Relaxed structures: amorphous Er0.5Si0.5O1.5N0.17 on 4H-SiC

The learned potential PET-MAD made the insulator by melting and quenching. DFT then relaxed each cell, the stacks only partly.

A periodic stack with two interfaces, and hydrogen caps where the channel is cut (C120Er19H24N7O68Si139), relaxed in r2SCAN:
377
Lattice="9.2284 5.328 0 -9.2284 5.328 0 0 0 45.3662" pbc="T T T"
Si -9.209 5.319 0.041
Si 6.191 5.339 0.044
Si 0.033 5.372 0.02
Si -1.514 2.631 0.12
Si -1.549 7.964 0.078
Si 1.557 7.994 0.087
C 4.646 4.435 0.546
C -7.672 4.449 0.598
C -4.629 4.429 0.598
C -1.509 4.439 0.567
C 1.553 4.446 0.574
C -6.138 7.106 0.551
C -3.07 7.064 0.604
C 3.081 7.078 0.588
C -1.519 9.755 0.636
C -3.066 1.77 0.677
C 0.025 1.752 0.661
C 0.013 7.113 0.687
Si 0.01 1.768 2.533
Si -7.683 4.448 2.514
Si -4.621 4.444 2.486
Si -1.533 4.444 2.503
Si 1.544 4.442 2.487
Si 4.617 4.437 2.471
Si -6.144 7.103 2.462
Si -3.084 7.093 2.492
Si 3.079 7.094 2.495
Si 6.148 7.101 2.537
Si -1.537 9.766 2.531
Si 0.003 7.1 2.55
C -1.538 0.888 3.142
C 1.538 0.888 3.142
C -6.152 3.552 3.142
C -3.076 3.552 3.142
C 0 3.552 3.142
C 3.076 3.552 3.142
C 6.152 3.552 3.142
C -4.614 6.216 3.142
C -1.538 6.216 3.142
C 1.538 6.216 3.142
C 4.614 6.216 3.142
C 0 8.88 3.142
Si -1.538 0.888 5.036
Si 1.538 0.888 5.036
Si -6.152 3.552 5.036
Si -3.076 3.552 5.036
Si 0 3.552 5.036
Si 3.076 3.552 5.036
Si 6.152 3.552 5.036
Si -4.614 6.216 5.036
Si -1.538 6.216 5.036
Si 1.538 6.216 5.036
Si 4.614 6.216 5.036
Si 0 8.88 5.036
C -3.076 1.776 5.666
C 0 1.776 5.666
C 3.076 1.776 5.666
C -7.69 4.44 5.666
C -4.614 4.44 5.666
C -1.538 4.44 5.666
C 1.538 4.44 5.666
C 4.614 4.44 5.666
C 7.69 4.44 5.666
C -3.076 7.104 5.666
C 0 7.104 5.666
C 3.076 7.104 5.666
Si -3.076 1.776 7.554
Si 0 1.776 7.554
Si 3.076 1.776 7.554
Si -7.69 4.44 7.554
Si -4.614 4.44 7.554
Si -1.538 4.44 7.554
Si 1.538 4.44 7.554
Si 4.614 4.44 7.554
Si 7.69 4.44 7.554
Si -3.076 7.104 7.554
Si 0 7.104 7.554
Si 3.076 7.104 7.554
C 0 0 8.178
C -4.614 2.664 8.178
C -1.538 2.664 8.178
C 1.538 2.664 8.178
C 4.614 2.664 8.178
C -6.152 5.328 8.178
C -3.076 5.328 8.178
C 0 5.328 8.178
C 3.076 5.328 8.178
C 6.152 5.328 8.178
C -1.538 7.992 8.178
C 1.538 7.992 8.178
Si 0 0 10.071
Si -4.614 2.664 10.071
Si -1.538 2.664 10.071
Si 1.538 2.664 10.071
Si 4.614 2.664 10.071
Si -6.152 5.328 10.071
Si -3.076 5.328 10.071
Si 0 5.328 10.071
Si 3.076 5.328 10.071
Si 6.152 5.328 10.071
Si -1.538 7.992 10.071
Si 1.538 7.992 10.071
C -3.076 1.776 10.702
C 0 1.776 10.702
C 3.076 1.776 10.702
C -7.69 4.44 10.702
C -4.614 4.44 10.702
C -1.538 4.44 10.702
C 1.538 4.44 10.702
C 4.614 4.44 10.702
C 7.69 4.44 10.702
C -3.076 7.104 10.702
C 0 7.104 10.702
C 3.076 7.104 10.702
H -3.076 1.776 11.772
H 0 1.776 11.772
H 3.076 1.776 11.772
H -7.69 4.44 11.772
H -4.614 4.44 11.772
H -1.538 4.44 11.772
H 1.538 4.44 11.772
H 4.614 4.44 11.772
H 7.69 4.44 11.772
H -3.076 7.104 11.772
H 0 7.104 11.772
H 3.076 7.104 11.772
H -3.076 1.776 15.632
H 0 1.776 15.632
H 3.076 1.776 15.632
H -7.69 4.44 15.632
H -4.614 4.44 15.632
H -1.538 4.44 15.632
H 1.538 4.44 15.632
H 4.614 4.44 15.632
H 7.69 4.44 15.632
H -3.076 7.104 15.632
H 0 7.104 15.632
H 3.076 7.104 15.632
C -3.076 1.776 16.702
C 0 1.776 16.702
C 3.076 1.776 16.702
C -7.69 4.44 16.702
C -4.614 4.44 16.702
C -1.538 4.44 16.702
C 1.538 4.44 16.702
C 4.614 4.44 16.702
C 7.69 4.44 16.702
C -3.076 7.104 16.702
C 0 7.104 16.702
C 3.076 7.104 16.702
Si 0 0 17.333
Si -4.614 2.664 17.333
Si -1.538 2.664 17.333
Si 1.538 2.664 17.333
Si 4.614 2.664 17.333
Si -6.152 5.328 17.333
Si -3.076 5.328 17.333
Si 0 5.328 17.333
Si 3.076 5.328 17.333
Si 6.152 5.328 17.333
Si -1.538 7.992 17.333
Si 1.538 7.992 17.333
C 0 0 19.227
C -4.614 2.664 19.227
C -1.538 2.664 19.227
C 1.538 2.664 19.227
C 4.614 2.664 19.227
C -6.152 5.328 19.227
C -3.076 5.328 19.227
C 0 5.328 19.227
C 3.076 5.328 19.227
C 6.152 5.328 19.227
C -1.538 7.992 19.227
C 1.538 7.992 19.227
Si -3.076 1.776 19.85
Si 0 1.776 19.85
Si 3.076 1.776 19.85
Si -7.69 4.44 19.85
Si -4.614 4.44 19.85
Si -1.538 4.44 19.85
Si 1.538 4.44 19.85
Si 4.614 4.44 19.85
Si 7.69 4.44 19.85
Si -3.076 7.104 19.85
Si 0 7.104 19.85
Si 3.076 7.104 19.85
C -3.076 1.776 21.738
C 0 1.776 21.738
C 3.076 1.776 21.738
C -7.69 4.44 21.738
C -4.614 4.44 21.738
C -1.538 4.44 21.738
C 1.538 4.44 21.738
C 4.614 4.44 21.738
C 7.69 4.44 21.738
C -3.076 7.104 21.738
C 0 7.104 21.738
C 3.076 7.104 21.738
Si -1.538 0.888 22.369
Si 1.538 0.888 22.369
Si -6.152 3.552 22.369
Si -3.076 3.552 22.369
Si 0 3.552 22.369
Si 3.076 3.552 22.369
Si 6.152 3.552 22.369
Si -4.614 6.216 22.369
Si -1.538 6.216 22.369
Si 1.538 6.216 22.369
Si 4.614 6.216 22.369
Si 0 8.88 22.369
C -1.538 0.888 24.262
C 1.538 0.888 24.262
C -6.152 3.552 24.262
C -3.076 3.552 24.262
C 0 3.552 24.262
C 3.076 3.552 24.262
C 6.152 3.552 24.262
C -4.614 6.216 24.262
C -1.538 6.216 24.262
C 1.538 6.216 24.262
C 4.614 6.216 24.262
C 0 8.88 24.262
Si -3.073 1.789 24.844
Si -1.53 9.767 24.843
Si 0.009 1.786 24.911
Si -7.687 4.442 24.898
Si -4.61 4.434 24.901
Si -1.535 4.442 24.945
Si 1.521 4.446 24.931
Si 4.603 4.432 24.854
Si -6.153 7.093 24.91
Si -3.083 7.098 24.927
Si -0.005 7.1 24.923
Si 3.058 7.112 24.898
C -3.076 1.787 26.747
C 0.003 1.793 26.817
C -4.593 4.413 26.77
C 1.509 4.448 26.834
C 4.585 4.432 26.793
C -7.699 4.452 26.769
C 7.687 4.46 26.765
C -6.162 7.08 26.812
C -0.031 7.13 26.809
C 3.033 7.121 26.763
C -1.552 4.444 26.858
C -3.109 7.122 26.856
Si 6.127 5.341 27.003
Si 0.018 0.018 27.407
Si 1.549 2.668 27.428
Si -6.123 5.259 27.423
Si 3.04 5.368 27.421
Si -1.555 8.022 27.434
Si 4.581 7.952 27.402
Si -1.546 2.655 27.479
Si 4.555 2.659 27.47
Si -3.101 5.323 27.477
Si 1.5 8.025 27.451
Si -0.035 5.385 27.588
O -6.015 5.042 29.016
O 3.094 5.365 29.011
O 4.674 7.756 28.986
O -0.049 10.593 29.026
O -1.571 2.521 29.101
O 1.642 2.633 29.14
O 4.304 2.773 29.119
O -3.16 5.39 29.129
O 1.464 8.107 29.083
O -1.637 8.241 29.059
N -0.079 5.529 29.295
Si 3.014 2.703 30.135
Er -0.272 3.613 30.446
Er 7.448 4.801 30.363
Er 1.971 6.418 30.407
Er -4.232 3.808 30.487
Er -7.588 4.683 30.454
Er -1.892 6.572 30.465
O -6.173 6.631 30.995
O 2.71 3.908 31.192
O -2.803 8.514 31.334
O -2.084 4.392 31.429
O 2.722 8.448 31.467
O -0.219 10.283 31.657
O 0.789 5.261 31.871
O -4.041 2.433 32.236
O 0.667 2.679 32.251
Si 1.617 4.009 32.542
N -4.306 5.148 32.53
O 5.264 5.18 32.591
Si -5.476 6.449 32.584
Si 5.577 3.551 32.741
Si -2.651 4.896 32.899
N 4.305 2.57 33.046
O -1.883 6.361 33.016
O -6.771 5.597 33.202
Er -5.634 3.582 33.436
Si 5.522 6.618 33.378
Er 0.192 0.809 33.474
N -2.119 1.334 33.923
O -2.431 8.811 33.866
O 2.012 4.246 34.047
O -2.209 4.048 34.213
Si -1.937 7.343 34.369
O 4.429 7.121 34.566
Si -1.711 2.597 34.941
O -0.56 7.506 35.145
N -0.063 2.336 35.27
O -8.722 5.109 35.444
N -3.215 6.817 35.391
O -4.888 4.399 35.763
Er 1.58 3.813 36.074
O 4.62 3.836 36.308
Si -3.841 5.506 36.285
Si 0.286 1.105 36.422
O -2.381 2.731 36.494
Si -3.687 7.88 36.667
Er -0.346 8.884 36.728
Er 4.123 7.678 36.789
O 1.711 1.655 37.04
O 2.896 5.636 36.958
O -0.161 4.291 37.155
O -2.717 5.041 37.319
O -4.634 6.632 37.324
Si -1.64 3.87 37.51
Si 4.173 4.852 37.543
O 1.992 8.772 37.46
O -0.679 0.485 37.611
O -2.461 8.365 37.611
O 5.232 6.015 37.933
Er -6.386 5.571 38.273
O -4.921 3.697 38.678
O 3.862 3.727 38.683
O -0.028 8.11 38.751
Si 1.506 8.42 39.011
O -1.752 3.329 39.083
Er 6.935 6.259 39.424
O -1.19 5.925 39.535
O 2.589 7.452 39.802
Er -1.904 7.888 39.779
O -7.644 4.491 39.864
O -6.34 6.841 39.982
Si 3.723 2.872 40.056
Si 4.043 8.261 40.086
Si -1.53 4.583 40.262
O 6.625 4.508 40.532
O 5.238 7.279 40.566
O -4.065 7.71 40.701
O -2.971 4.809 41.023
O 3.144 3.946 41.128
O -0.474 4.016 41.333
O -5.441 3.919 41.392
O -1.554 1.343 41.598
O 0.091 7.821 41.626
Er 1.76 9.527 42.062
Er 5.038 4.289 42.241
Er -3.103 3.109 42.327
Er -4.477 6.073 42.253
Er 1.396 4.234 42.362
Si -1.385 0.903 43.093
Si -0.031 7.311 43.123
N -4.417 7.897 43.519
O 3.115 5.186 43.602
O -6.237 5.288 43.601
O -0.094 0.063 43.674
O 1.36 2.684 43.709
O -3.137 5.088 43.678
O 6.482 5.429 43.703
O 0.126 5.726 43.672
O 4.699 7.854 43.748
O -1.517 2.387 43.837
O -1.37 7.904 43.799
O 1.339 8.035 43.776
Si 3.108 5.303 45.232
Si -4.573 7.964 45.186
Si 1.54 2.654 45.31
Si -6.144 5.338 45.258
Si -3.091 5.282 45.299
Si 4.623 7.971 45.338

A periodic stack with two interfaces, and hydrogen caps where the channel is cut (C120Er19H24N7O68Si139), relaxed in r2SCAN:
377
Lattice="9.2284 5.328 0 -9.2284 5.328 0 0 0 46.4433" pbc="T T T"
Si -1.487 2.702 0.017
Si 1.543 2.68 0.001
Si 0.032 5.349 0.009
Si 6.174 5.325 0.309
C -3.053 1.794 0.565
C 0.013 1.774 0.637
C 3.081 1.789 0.608
C -7.677 4.44 0.571
C -4.596 4.427 0.633
C 1.571 4.446 0.642
C 4.631 4.417 0.581
C -3.046 7.103 0.627
C 0.018 7.123 0.608
C 3.098 7.103 0.588
C -1.516 9.761 0.592
C -1.513 4.45 0.657
Si -3.072 1.788 2.532
Si 0.008 1.777 2.512
Si -7.682 4.44 2.482
Si -4.617 4.436 2.497
Si -1.533 4.445 2.516
Si 1.543 4.443 2.509
Si 4.611 4.427 2.532
Si -6.152 7.103 2.497
Si -3.068 7.098 2.498
Si 0.002 7.103 2.497
Si 3.072 7.109 2.487
Si -1.53 9.76 2.532
C -1.538 0.888 3.142
C 1.538 0.888 3.142
C -6.152 3.552 3.142
C -3.076 3.552 3.142
C 0 3.552 3.142
C 3.076 3.552 3.142
C 6.152 3.552 3.142
C -4.614 6.216 3.142
C -1.538 6.216 3.142
C 1.538 6.216 3.142
C 4.614 6.216 3.142
C 0 8.88 3.142
Si -1.538 0.888 5.036
Si 1.538 0.888 5.036
Si -6.152 3.552 5.036
Si -3.076 3.552 5.036
Si 0 3.552 5.036
Si 3.076 3.552 5.036
Si 6.152 3.552 5.036
Si -4.614 6.216 5.036
Si -1.538 6.216 5.036
Si 1.538 6.216 5.036
Si 4.614 6.216 5.036
Si 0 8.88 5.036
C -3.076 1.776 5.666
C 0 1.776 5.666
C 3.076 1.776 5.666
C -7.69 4.44 5.666
C -4.614 4.44 5.666
C -1.538 4.44 5.666
C 1.538 4.44 5.666
C 4.614 4.44 5.666
C 7.69 4.44 5.666
C -3.076 7.104 5.666
C 0 7.104 5.666
C 3.076 7.104 5.666
Si -3.076 1.776 7.554
Si 0 1.776 7.554
Si 3.076 1.776 7.554
Si -7.69 4.44 7.554
Si -4.614 4.44 7.554
Si -1.538 4.44 7.554
Si 1.538 4.44 7.554
Si 4.614 4.44 7.554
Si 7.69 4.44 7.554
Si -3.076 7.104 7.554
Si 0 7.104 7.554
Si 3.076 7.104 7.554
C 0 0 8.178
C -4.614 2.664 8.178
C -1.538 2.664 8.178
C 1.538 2.664 8.178
C 4.614 2.664 8.178
C -6.152 5.328 8.178
C -3.076 5.328 8.178
C 0 5.328 8.178
C 3.076 5.328 8.178
C 6.152 5.328 8.178
C -1.538 7.992 8.178
C 1.538 7.992 8.178
Si 0 0 10.071
Si -4.614 2.664 10.071
Si -1.538 2.664 10.071
Si 1.538 2.664 10.071
Si 4.614 2.664 10.071
Si -6.152 5.328 10.071
Si -3.076 5.328 10.071
Si 0 5.328 10.071
Si 3.076 5.328 10.071
Si 6.152 5.328 10.071
Si -1.538 7.992 10.071
Si 1.538 7.992 10.071
C -3.076 1.776 10.702
C 0 1.776 10.702
C 3.076 1.776 10.702
C -7.69 4.44 10.702
C -4.614 4.44 10.702
C -1.538 4.44 10.702
C 1.538 4.44 10.702
C 4.614 4.44 10.702
C 7.69 4.44 10.702
C -3.076 7.104 10.702
C 0 7.104 10.702
C 3.076 7.104 10.702
H -3.076 1.776 11.772
H 0 1.776 11.772
H 3.076 1.776 11.772
H -7.69 4.44 11.772
H -4.614 4.44 11.772
H -1.538 4.44 11.772
H 1.538 4.44 11.772
H 4.614 4.44 11.772
H 7.69 4.44 11.772
H -3.076 7.104 11.772
H 0 7.104 11.772
H 3.076 7.104 11.772
H -3.076 1.776 15.632
H 0 1.776 15.632
H 3.076 1.776 15.632
H -7.69 4.44 15.632
H -4.614 4.44 15.632
H -1.538 4.44 15.632
H 1.538 4.44 15.632
H 4.614 4.44 15.632
H 7.69 4.44 15.632
H -3.076 7.104 15.632
H 0 7.104 15.632
H 3.076 7.104 15.632
C -3.076 1.776 16.702
C 0 1.776 16.702
C 3.076 1.776 16.702
C -7.69 4.44 16.702
C -4.614 4.44 16.702
C -1.538 4.44 16.702
C 1.538 4.44 16.702
C 4.614 4.44 16.702
C 7.69 4.44 16.702
C -3.076 7.104 16.702
C 0 7.104 16.702
C 3.076 7.104 16.702
Si 0 0 17.333
Si -4.614 2.664 17.333
Si -1.538 2.664 17.333
Si 1.538 2.664 17.333
Si 4.614 2.664 17.333
Si -6.152 5.328 17.333
Si -3.076 5.328 17.333
Si 0 5.328 17.333
Si 3.076 5.328 17.333
Si 6.152 5.328 17.333
Si -1.538 7.992 17.333
Si 1.538 7.992 17.333
C 0 0 19.227
C -4.614 2.664 19.227
C -1.538 2.664 19.227
C 1.538 2.664 19.227
C 4.614 2.664 19.227
C -6.152 5.328 19.227
C -3.076 5.328 19.227
C 0 5.328 19.227
C 3.076 5.328 19.227
C 6.152 5.328 19.227
C -1.538 7.992 19.227
C 1.538 7.992 19.227
Si -3.076 1.776 19.85
Si 0 1.776 19.85
Si 3.076 1.776 19.85
Si -7.69 4.44 19.85
Si -4.614 4.44 19.85
Si -1.538 4.44 19.85
Si 1.538 4.44 19.85
Si 4.614 4.44 19.85
Si 7.69 4.44 19.85
Si -3.076 7.104 19.85
Si 0 7.104 19.85
Si 3.076 7.104 19.85
C -3.076 1.776 21.738
C 0 1.776 21.738
C 3.076 1.776 21.738
C -7.69 4.44 21.738
C -4.614 4.44 21.738
C -1.538 4.44 21.738
C 1.538 4.44 21.738
C 4.614 4.44 21.738
C 7.69 4.44 21.738
C -3.076 7.104 21.738
C 0 7.104 21.738
C 3.076 7.104 21.738
Si -1.538 0.888 22.369
Si 1.538 0.888 22.369
Si -6.152 3.552 22.369
Si -3.076 3.552 22.369
Si 0 3.552 22.369
Si 3.076 3.552 22.369
Si 6.152 3.552 22.369
Si -4.614 6.216 22.369
Si -1.538 6.216 22.369
Si 1.538 6.216 22.369
Si 4.614 6.216 22.369
Si 0 8.88 22.369
C -1.538 0.888 24.262
C 1.538 0.888 24.262
C -6.152 3.552 24.262
C -3.076 3.552 24.262
C 0 3.552 24.262
C 3.076 3.552 24.262
C 6.152 3.552 24.262
C -4.614 6.216 24.262
C -1.538 6.216 24.262
C 1.538 6.216 24.262
C 4.614 6.216 24.262
C 0 8.88 24.262
Si -3.087 1.783 24.916
Si -0.011 1.773 24.913
Si 3.076 1.777 24.872
Si -7.687 4.442 24.873
Si -4.622 4.434 24.919
Si -1.545 4.439 24.915
Si 1.53 4.442 24.881
Si 4.615 4.438 24.914
Si -3.079 7.104 24.913
Si -0.007 7.096 24.887
Si 3.079 7.101 24.864
Si -1.543 9.763 24.887
C 3.048 7.086 26.723
C -1.563 9.748 26.742
C 3.054 1.785 26.751
C -7.691 4.442 26.755
C -4.66 4.434 26.841
C -1.57 4.437 26.82
C 1.505 4.438 26.767
C -3.098 7.098 26.844
C -0.025 7.084 26.771
C 6.101 7.12 26.8
C -0.032 1.762 26.855
C 4.596 4.435 26.852
Si 1.517 2.68 27.344
Si 1.513 7.986 27.271
Si 4.585 2.654 27.408
Si 3.033 5.328 27.361
Si -6.193 5.353 27.418
Si -1.532 7.998 27.424
Si -0.028 10.582 27.39
Si -1.604 2.663 27.456
Si -3.118 5.305 27.462
Si -0.03 5.311 27.469
Si 6.17 5.345 27.467
Si 4.53 7.966 27.492
O 1.596 7.933 28.93
O 1.748 2.746 29.033
O 6.343 5.411 29.036
O 2.866 5.504 29.02
O 0.008 10.354 28.992
O -1.698 2.66 29.114
O 0.028 5.216 29.092
O -3.188 5.263 29.105
O -6.297 5.664 29.079
O -4.805 7.797 29.135
O -1.434 7.935 29.057
N 4.254 7.904 29.218
Si 2.969 1.844 29.708
Si 2.855 7.056 29.674
Er -1.236 0.802 30.332
Er -3.255 3.378 30.416
Er -2.831 7.022 30.444
Er 0.194 8.594 30.566
Er 1.176 4.58 30.681
O 2.05 6.789 31.047
O 7.134 4.273 31.317
N 2.729 2.104 31.399
O 0.032 2.368 31.522
O -8.435 5.213 31.456
O 6.064 6.661 31.546
O 4.346 4.369 31.592
O -0.935 7.03 31.606
O -2.528 5.031 31.689
Si 5.838 5.072 31.904
Si 1.187 1.329 32.094
Si 3.946 2.939 32.391
O -3.886 7.434 32.362
Si -1.303 5.736 32.524
O -0.04 4.721 32.583
O 5.929 4.848 33.552
N 1.119 1.442 33.764
O 3.636 3.179 33.954
O -1.764 6.182 34.009
Er -0.364 3.038 34.112
O -6.919 4.212 34.479
Er -3.259 7.878 34.539
O 3.74 6.054 34.819
Si -7.675 5.562 34.896
Si 5.297 5.614 34.874
O 6.33 6.835 35.14
O 0.661 4.424 35.32
O 0.067 10.458 35.531
Er 2.821 7.922 35.806
Er 2.79 4.196 35.883
O 5.301 4.368 35.937
O -1.886 3.652 35.985
Er -1.04 5.655 36
O -6.734 6.384 35.997
O -1.49 8.119 35.958
O -3.948 6.543 36.056
Si -3.045 2.553 36.464
O -4.528 3.143 36.483
Si -0.345 9.19 36.481
Si -5.365 6.547 36.876
O 0.968 8.393 36.889
O 2.314 6.079 37.108
O 3.774 2.76 37.446
O 8.021 4.647 37.705
O -0.037 1.845 37.818
N -2.794 1.621 37.88
Er 5.838 3.569 38.019
O -5.409 5.353 37.994
O -0.369 5.97 38.082
Si -1.327 0.893 38.255
O 1.41 4.153 38.327
Si 1.253 5.82 38.291
Si 0.463 2.974 38.883
O -3.089 7.195 39.282
Si -5.267 4.812 39.505
Er -1.885 5.483 39.729
O 1.601 6.594 39.695
O -0.766 3.54 39.77
O -3.782 4.342 39.936
O 5.388 4.465 39.924
O 7.831 6.035 39.877
O 2.867 8.953 39.863
O 1.268 2.109 39.988
Er 5.636 6.659 40.106
O -5.703 6.129 40.389
Si 2.386 7.625 40.693
Si 2.366 1.697 41.114
Er -4.069 7.84 41.091
O 3.708 6.906 41.316
Er -0.62 1.952 41.446
O 3.169 2.946 41.651
O -2.686 2.295 41.845
O -1.648 6.038 41.786
O 1.357 0.865 42.085
O 1.506 7.949 42.073
O -4.278 6.106 42.583
O -0.312 3.693 42.664
Er -2.703 4.298 42.833
Er -0.37 6.87 43.368
Er 3.269 6.927 43.548
Er -7.683 4.686 43.6
Si 0.039 3.659 44.225
Si -4.53 6.184 44.176
N 0.071 5.262 44.746
N -5.989 5.416 44.69
N -3.142 5.351 44.739
O 4.661 7.933 44.725
O -1.429 8.009 44.745
O 1.589 7.952 44.713
O -0.01 0.012 44.778
O 1.306 2.795 44.803
O -1.338 2.875 44.816
O 3.198 5.298 44.784
O -4.561 7.745 44.78
Si 0.015 0.024 46.394
Si -4.609 2.688 46.358
Si -6.114 5.332 46.398
Si -3.045 5.308 46.419
Si 3.088 5.321 46.393
Si -4.581 7.943 46.414
Si -1.526 7.971 46.362
Si 1.555 7.982 46.397
